Relaxed structures from a DFT study of C on Ga's site at the As core of the 30° Shockley partial in GaAs (F-43m)

They can include metastable forms and reference structures, such as a clean host or a free molecule. Learned potentials proposed many of the starting structures, and made any amorphous part.

The defect in the dipole's cell (As288CGa287, charge -3), relaxed in r2SCAN:
576
Lattice="21.4436 -19.6645 0.9696 20.3312 19.6645 -0.8532 0 0 16.0337" pbc="T T T"
As 12.496 9.394 -0.365
Ga 28.729 10.223 -0.282
As 17.19 6.122 -0.194
As 24.152 6.125 -0.155
Ga 19.509 6.94 -0.156
Ga 26.456 6.943 -0.204
As 19.5 9.397 -0.165
As 26.431 9.392 -0.205
Ga 14.829 10.207 -0.237
Ga 21.819 10.221 -0.154
As 14.861 12.672 -0.207
Ga 24.212 3.672 -0.104
As 21.841 12.676 -0.114
Ga 17.195 13.485 -0.131
Ga 24.158 13.512 -0.135
As 17.264 15.941 -0.043
As 24.281 15.957 -0.027
Ga 19.601 16.774 -0.011
Ga 26.855 -2.861 0.229
Ga 12.863 -2.863 0.338
As 31.645 -3.585 0.391
Ga 31.626 -6.07 0.491
As 8.396 -7.017 0.603
Ga 10.692 -6.201 0.553
As 10.528 -3.765 0.769
Ga 6.292 -2.813 0.763
Ga 34.005 -2.807 0.859
As 6.271 -0.378 0.982
Ga 4.002 0.408 0.982
As 41.195 -0.426 1.107
Ga 38.919 0.412 1.163
As 4.244 2.866 1.224
As 34.162 -0.363 1.28
Ga 6.63 3.609 1.339
As 6.656 6.094 1.401
Ga 34.49 3.751 1.508
As 34.527 6.193 1.539
Ga 8.995 6.903 1.552
Ga 11.33 10.245 1.611
As 11.345 2.663 1.676
As 32.189 2.996 1.675
As 13.662 6.068 1.709
Ga 29.908 6.995 1.673
As 29.896 9.427 1.698
Ga 13.664 3.578 1.779
Ga 27.674 3.678 1.847
As 27.62 6.133 1.79
Ga 15.988 6.911 1.794
Ga 22.998 6.951 1.85
As 15.996 9.38 1.778
As 22.985 9.408 1.844
Ga 18.322 10.203 1.835
Ga 25.3 10.238 1.81
As 25.322 12.698 1.846
As 9.409 -1.157 1.914
As 30.039 -0.408 1.949
As 18.429 2.854 1.891
As 25.377 2.854 1.905
Ga 20.737 3.673 1.907
As 20.685 6.129 1.854
As 18.35 12.663 1.874
Ga 20.675 13.489 1.895
As 16.293 -0.426 2.04
As 23.212 -0.423 2.038
Ga 11.526 0.154 1.996
Ga 18.574 0.402 2.027
Ga 25.51 0.4 2.002
As 20.741 15.942 1.98
Ga 23.069 16.777 1.959
As 18.73 -16.788 2.213
Ga 21.05 -15.963 2.185
As 21.033 -3.688 2.179
Ga 16.4 -2.874 2.183
Ga 23.345 -2.875 2.183
As 21.112 -13.505 2.257
Ga 16.502 -12.669 2.313
Ga 23.438 -12.691 2.272
As 16.504 -10.22 2.333
As 23.454 -10.232 2.292
Ga 18.814 -9.407 2.289
Ga 25.784 -9.426 2.343
As 18.788 -6.955 2.266
As 25.769 -6.965 2.306
Ga 14.162 -6.16 2.328
Ga 21.098 -6.141 2.251
As 14.115 -3.715 2.263
As 28.049 -3.681 2.278
Ga 30.371 -2.822 2.316
Ga 28.095 -6.14 2.375
Ga 32.167 0.655 2.374
As 30.454 -10.273 2.48
Ga 11.89 -9.472 2.451
As 11.888 -7.05 2.474
As 32.796 -6.938 2.531
Ga 7.322 -6.166 2.637
C 9.577 -3.123 2.558
As 7.584 -3.708 2.688
Ga 35.139 -6.152 2.754
As 35.196 -3.693 2.842
Ga 37.557 -2.891 2.94
As 2.813 -0.424 2.954
Ga 0.544 0.414 3.026
Ga 7.664 0.207 3.091
As 37.782 -0.436 3.153
Ga 35.503 0.367 3.249
As 7.833 2.726 3.339
As 35.616 2.857 3.463
Ga 10.174 3.546 3.617
As 10.17 6.047 3.584
Ga 33.38 6.998 3.568
As 12.499 9.396 3.64
Ga 31.082 3.85 3.69
As 31.051 6.263 3.683
Ga 12.488 6.913 3.684
Ga 28.74 10.213 3.729
As 14.918 2.831 3.819
As 28.839 2.862 3.84
As 17.187 6.118 3.813
Ga 19.506 6.937 3.849
Ga 26.461 6.949 3.8
As 19.497 9.393 3.84
As 26.435 9.396 3.803
Ga 14.828 10.214 3.769
Ga 21.816 10.217 3.85
As 14.855 12.68 3.801
As 21.909 2.851 3.923
Ga 17.23 3.66 3.871
Ga 24.21 3.669 3.903
As 24.156 6.123 3.852
As 21.838 12.672 3.885
Ga 17.189 13.488 3.88
Ga 24.156 13.503 3.86
As 24.262 15.949 3.905
As 12.806 -0.45 4.044
As 19.746 -0.419 4.043
As 26.624 -0.423 4.049
Ga 15.082 0.379 4.005
Ga 22.04 0.398 4.03
Ga 28.909 0.381 3.974
As 17.252 15.944 3.975
Ga 19.589 16.775 3.997
As 22.193 -16.787 4.181
Ga 17.581 -15.965 4.236
Ga 24.538 -15.969 4.2
As 17.557 -3.69 4.199
As 24.526 -3.696 4.213
Ga 12.868 -2.889 4.201
Ga 19.857 -2.87 4.171
Ga 26.843 -2.869 4.247
As 17.642 -13.505 4.301
As 24.595 -13.508 4.277
Ga 19.956 -12.687 4.269
As 19.968 -10.23 4.292
Ga 15.347 -9.405 4.348
Ga 22.286 -9.416 4.292
As 15.322 -6.96 4.331
As 22.266 -6.96 4.266
Ga 24.587 -6.15 4.293
Ga 17.623 -6.139 4.269
As 10.559 -3.763 4.273
Ga 26.942 -12.721 4.357
As 13.047 -10.234 4.448
As 26.959 -10.246 4.36
As 29.3 -6.941 4.405
Ga 10.7 -6.197 4.441
As 31.659 -3.585 4.396
Ga 29.292 -9.421 4.458
Ga 31.631 -6.071 4.496
As 8.406 -7.02 4.627
Ga 6.27 -2.847 4.741
Ga 34.043 -2.846 4.853
Ga 32.249 0.651 4.858
As 6.252 -0.416 4.998
Ga 3.993 0.399 4.957
As 41.156 -0.423 5.135
Ga 38.871 0.411 5.206
As 4.254 2.857 5.222
As 34.371 -0.431 5.278
Ga 6.646 3.595 5.318
As 6.66 6.087 5.394
Ga 34.51 3.756 5.488
As 34.535 6.195 5.55
As 32.226 2.975 5.639
Ga 8.996 6.901 5.553
Ga 11.33 10.245 5.617
As 9.413 -0.575 5.735
As 11.415 2.773 5.69
As 13.686 6.114 5.718
Ga 29.906 7.011 5.716
As 29.895 9.442 5.726
Ga 13.716 3.644 5.792
Ga 27.667 3.687 5.826
As 27.618 6.142 5.799
Ga 16.008 6.935 5.802
As 16.006 9.396 5.783
Ga 18.332 10.21 5.841
Ga 25.277 10.212 5.819
As 30.236 -0.352 5.944
As 18.424 2.85 5.898
As 25.372 2.856 5.913
Ga 20.733 3.665 5.916
As 20.678 6.121 5.861
Ga 22.99 6.938 5.855
As 22.967 9.391 5.851
As 18.358 12.667 5.877
As 25.278 12.658 5.854
Ga 20.682 13.492 5.897
Ga 23.095 16.782 5.942
As 16.266 -0.422 6.032
Ga 18.558 0.397 6.024
Ga 25.476 0.401 6.037
As 20.759 15.945 5.97
As 23.189 -0.425 6.058
Ga 11.607 0.313 6.05
As 18.719 -16.788 6.226
Ga 21.043 -15.963 6.196
As 14.037 -3.701 6.232
As 21.028 -3.689 6.191
Ga 16.342 -2.872 6.171
Ga 23.339 -2.876 6.195
As 21.108 -13.504 6.267
Ga 16.506 -12.663 6.32
Ga 23.435 -12.688 6.279
As 16.503 -10.215 6.345
As 23.455 -10.227 6.3
Ga 18.812 -9.404 6.3
Ga 25.786 -9.42 6.348
As 18.784 -6.953 6.279
As 25.777 -6.956 6.313
Ga 14.145 -6.142 6.332
Ga 21.094 -6.141 6.262
As 28.072 -3.662 6.284
Ga 30.399 -2.786 6.315
As 11.853 -6.974 6.45
Ga 28.106 -6.126 6.38
Ga 9.535 -2.875 6.417
As 30.455 -10.275 6.485
Ga 11.874 -9.413 6.454
As 32.794 -6.938 6.54
Ga 7.252 -6.18 6.647
As 7.272 -3.753 6.736
Ga 35.135 -6.151 6.772
As 35.182 -3.69 6.876
Ga 37.536 -2.879 6.958
As 2.833 -0.419 6.951
Ga 0.564 0.413 7.023
Ga 7.615 0.308 7.079
As 37.699 -0.417 7.203
Ga 35.408 0.447 7.336
As 7.813 2.79 7.357
As 35.598 2.907 7.486
Ga 10.177 3.572 7.624
As 10.171 6.067 7.595
Ga 33.372 7.006 7.572
As 12.502 9.406 7.649
Ga 31.084 3.732 7.677
As 31.071 6.183 7.683
Ga 12.492 6.926 7.695
Ga 28.733 10.252 7.737
As 14.933 2.849 7.832
As 28.81 2.886 7.838
As 17.193 6.127 7.823
Ga 26.459 6.949 7.811
As 26.435 9.399 7.812
Ga 14.834 10.214 7.777
As 14.864 12.677 7.807
Ga 28.993 0.441 7.908
As 21.909 2.85 7.933
Ga 17.242 3.669 7.884
Ga 24.212 3.673 7.912
As 24.153 6.126 7.861
Ga 19.511 6.939 7.859
As 19.495 9.395 7.85
Ga 21.812 10.214 7.86
As 21.824 12.668 7.897
Ga 17.198 13.488 7.883
Ga 24.139 13.496 7.873
As 24.181 15.945 7.949
As 26.693 -0.411 8.026
Ga 15.099 0.394 8.022
Ga 22.02 0.396 8.043
As 17.269 15.943 7.968
Ga 19.607 16.775 7.995
As 12.831 -0.434 8.071
As 19.725 -0.419 8.051
As 22.2 -16.788 8.183
Ga 17.581 -15.957 8.25
Ga 24.543 -15.969 8.195
As 17.524 -3.684 8.193
As 24.531 -3.687 8.219
Ga 19.833 -2.871 8.172
Ga 26.853 -2.86 8.247
As 17.64 -13.498 8.313
As 24.598 -13.508 8.279
Ga 19.956 -12.683 8.279
Ga 26.943 -12.718 8.349
As 19.969 -10.226 8.301
Ga 22.288 -9.412 8.3
As 15.303 -6.952 8.337
As 22.268 -6.955 8.274
Ga 17.607 -6.134 8.277
Ga 24.59 -6.144 8.298
Ga 12.921 -2.879 8.264
As 26.96 -10.244 8.362
Ga 15.335 -9.4 8.356
As 29.298 -6.939 8.412
As 10.66 -3.737 8.443
As 31.647 -3.585 8.407
As 13.026 -10.211 8.452
Ga 29.291 -9.418 8.461
Ga 10.708 -6.157 8.47
Ga 31.628 -6.07 8.506
As 8.404 -6.983 8.627
Ga 6.156 -2.865 8.768
Ga 34.008 -2.808 8.877
As 6.252 -0.417 8.99
Ga 3.993 0.412 8.968
As 41.195 -0.426 9.132
Ga 38.919 0.411 9.185
As 4.246 2.871 9.23
As 34.162 -0.365 9.298
Ga 6.624 3.647 9.326
As 6.653 6.123 9.401
Ga 34.488 3.76 9.528
As 34.523 6.205 9.563
Ga 8.995 6.923 9.56
Ga 11.335 10.253 9.626
As 11.415 2.793 9.695
As 32.19 2.997 9.692
As 13.689 6.123 9.727
Ga 29.909 7.011 9.691
As 29.894 9.448 9.716
As 9.423 -0.567 9.812
Ga 13.72 3.656 9.8
As 27.622 6.141 9.807
Ga 16.012 6.94 9.812
As 16.006 9.401 9.795
Ga 25.277 10.216 9.825
As 18.429 2.855 9.91
As 25.377 2.857 9.922
Ga 20.736 3.669 9.925
Ga 27.675 3.684 9.864
As 20.681 6.124 9.871
Ga 22.991 6.941 9.867
As 22.968 9.393 9.86
Ga 18.331 10.215 9.852
As 18.352 12.672 9.891
As 25.278 12.661 9.861
Ga 20.676 13.492 9.913
As 30.041 -0.408 9.966
Ga 18.559 0.402 10.041
Ga 25.509 0.402 10.018
As 20.73 15.946 9.997
Ga 23.05 16.786 9.979
As 16.271 -0.416 10.053
As 23.209 -0.422 10.052
Ga 11.611 0.339 10.052
As 18.731 -16.789 10.228
Ga 21.049 -15.962 10.197
As 21.016 -3.685 10.194
Ga 16.373 -2.867 10.205
Ga 23.334 -2.875 10.199
As 21.113 -13.505 10.271
Ga 16.499 -12.661 10.331
Ga 23.438 -12.69 10.284
As 23.455 -10.231 10.306
Ga 18.808 -9.401 10.307
As 25.77 -6.962 10.319
As 18.778 -6.949 10.283
Ga 14.143 -6.134 10.349
Ga 21.091 -6.138 10.268
As 14.083 -3.692 10.282
As 28.051 -3.681 10.294
Ga 30.373 -2.822 10.332
As 16.497 -10.211 10.352
Ga 25.783 -9.422 10.351
Ga 28.096 -6.139 10.39
Ga 32.168 0.656 10.391
As 30.456 -10.259 10.493
Ga 11.868 -9.389 10.474
As 11.84 -6.945 10.488
As 32.8 -6.932 10.547
Ga 9.544 -2.853 10.508
Ga 7.25 -6.174 10.652
As 7.272 -3.748 10.723
Ga 35.144 -6.149 10.771
As 35.205 -3.69 10.86
Ga 37.569 -2.891 10.959
As 2.839 -0.414 10.972
Ga 0.56 0.415 11.046
Ga 7.578 0.371 11.018
As 37.784 -0.436 11.175
Ga 35.504 0.366 11.267
As 7.794 2.831 11.351
As 35.618 2.856 11.477
Ga 10.167 3.599 11.619
As 10.167 6.086 11.6
Ga 33.371 7.031 11.583
Ga 31.084 3.854 11.705
As 31.051 6.269 11.697
Ga 12.494 6.932 11.705
As 12.502 9.411 11.66
Ga 28.74 10.243 11.743
As 14.931 2.852 11.841
As 17.193 6.128 11.833
Ga 26.464 6.957 11.818
As 26.437 9.406 11.819
Ga 14.833 10.223 11.788
As 14.86 12.687 11.821
As 21.909 2.852 11.942
As 28.84 2.865 11.856
Ga 17.243 3.67 11.894
Ga 24.211 3.672 11.921
As 24.159 6.126 11.869
Ga 19.511 6.94 11.868
As 19.497 9.396 11.859
Ga 21.814 10.216 11.869
As 21.829 12.67 11.907
Ga 17.195 13.493 11.901
Ga 24.145 13.497 11.882
Ga 15.097 0.4 12.042
Ga 22.039 0.398 12.044
Ga 28.909 0.383 11.989
As 17.263 15.948 12
As 24.189 15.948 11.96
Ga 19.605 16.778 12.03
As 12.826 -0.441 12.057
As 19.742 -0.418 12.055
As 26.625 -0.422 12.064
As 22.192 -16.786 12.194
Ga 24.532 -15.966 12.205
As 17.533 -3.684 12.226
As 24.525 -3.696 12.225
Ga 19.841 -2.87 12.191
Ga 17.584 -15.965 12.251
As 17.644 -13.505 12.315
As 24.595 -13.504 12.289
Ga 19.959 -12.687 12.284
As 19.969 -10.229 12.305
Ga 22.288 -9.415 12.306
As 22.265 -6.959 12.28
As 15.307 -6.947 12.349
Ga 24.587 -6.152 12.308
Ga 17.612 -6.132 12.287
Ga 12.921 -2.88 12.298
Ga 26.843 -2.868 12.261
Ga 26.935 -12.698 12.359
As 26.958 -10.23 12.371
Ga 15.339 -9.392 12.366
As 29.302 -6.937 12.422
As 31.663 -3.584 12.412
As 13.028 -10.19 12.465
Ga 29.294 -9.416 12.475
Ga 10.686 -6.107 12.517
Ga 31.633 -6.069 12.513
As 8.4 -6.982 12.635
As 10.635 -3.666 12.573
Ga 6.171 -2.884 12.756
Ga 34.047 -2.846 12.869
As 6.301 -0.431 12.941
Ga 32.248 0.651 12.875
Ga 4.032 0.415 12.977
As 41.17 -0.421 13.156
Ga 38.881 0.411 13.224
As 4.243 2.875 13.236
As 34.369 -0.43 13.294
Ga 6.603 3.679 13.325
As 6.648 6.142 13.407
Ga 34.51 3.757 13.496
As 34.536 6.197 13.551
Ga 8.997 6.914 13.58
Ga 11.332 10.249 13.639
As 11.402 2.821 13.684
As 32.227 2.976 13.653
As 13.688 6.123 13.738
Ga 29.907 7.014 13.729
As 29.893 9.447 13.736
Ga 13.72 3.656 13.81
Ga 27.667 3.689 13.842
As 27.619 6.144 13.816
Ga 16.01 6.941 13.821
As 16.008 9.402 13.803
Ga 25.28 10.217 13.835
As 18.426 2.852 13.921
As 25.373 2.857 13.93
Ga 20.734 3.668 13.936
As 20.68 6.123 13.88
Ga 22.992 6.941 13.873
As 22.97 9.394 13.869
Ga 18.334 10.215 13.861
As 18.362 12.671 13.9
As 25.281 12.665 13.874
Ga 20.687 13.496 13.925
As 30.236 -0.351 13.96
Ga 11.574 0.374 13.976
Ga 18.571 0.398 14.044
As 20.771 15.949 14.016
Ga 23.112 16.784 14.018
As 16.284 -0.422 14.057
As 23.19 -0.425 14.073
Ga 25.477 0.402 14.052
As 18.724 -16.788 14.242
Ga 21.048 -15.964 14.213
As 21.031 -3.69 14.202
Ga 16.349 -2.871 14.23
Ga 23.342 -2.877 14.208
As 21.112 -13.505 14.282
Ga 16.508 -12.664 14.333
Ga 23.439 -12.688 14.296
As 23.457 -10.228 14.316
Ga 18.814 -9.405 14.313
As 18.785 -6.954 14.289
As 25.778 -6.957 14.33
Ga 21.096 -6.142 14.276
As 14.039 -3.696 14.334
As 28.072 -3.662 14.298
Ga 30.4 -2.786 14.33
As 16.505 -10.216 14.354
Ga 25.788 -9.421 14.368
Ga 14.144 -6.135 14.363
Ga 28.106 -6.126 14.397
As 30.456 -10.266 14.508
Ga 11.864 -9.383 14.49
As 11.836 -6.931 14.512
As 32.795 -6.935 14.56
Ga 7.255 -6.172 14.662
As 7.267 -3.739 14.733
Ga 9.526 -2.848 14.681
Ga 35.136 -6.149 14.792
As 35.183 -3.689 14.895
Ga 37.539 -2.879 14.977
As 9.624 -0.479 15.042
As 2.868 -0.414 14.975
Ga 0.587 0.412 15.039
Ga 7.409 0.39 14.985
As 37.7 -0.417 15.218
Ga 35.409 0.448 15.349
As 7.753 2.831 15.333
As 35.599 2.907 15.496
Ga 10.145 3.533 15.644
As 10.159 6.042 15.616
Ga 33.377 6.986 15.577
Ga 31.083 3.729 15.691
As 31.071 6.178 15.695
Ga 12.48 6.911 15.718
As 14.921 2.827 15.849
Ga 28.992 0.439 15.925
As 28.81 2.884 15.854
Ga 17.229 3.663 15.903
As 12.841 -0.435 16.041
As 26.692 -0.412 16.042
As 21.91 2.85 15.951
As 19.735 -0.421 16.069
Ga 15.115 0.368 16.053
Ga 22.027 0.396 16.061
As 22.202 -16.788 16.204
Ga 24.542 -15.968 16.224
As 17.557 -3.693 16.219
As 24.535 -3.689 16.234
Ga 19.857 -2.872 16.193
Ga 17.583 -15.958 16.265
As 17.642 -13.5 16.326
As 24.597 -13.507 16.3
Ga 19.958 -12.685 16.294
As 19.971 -10.228 16.315
Ga 22.29 -9.414 16.316
As 15.318 -6.966 16.349
As 22.271 -6.957 16.289
Ga 17.62 -6.143 16.293
Ga 24.592 -6.146 16.316
Ga 26.942 -12.719 16.387
As 26.959 -10.245 16.389
Ga 15.344 -9.412 16.37
As 29.297 -6.94 16.432
As 13.039 -10.237 16.452
Ga 29.291 -9.419 16.485
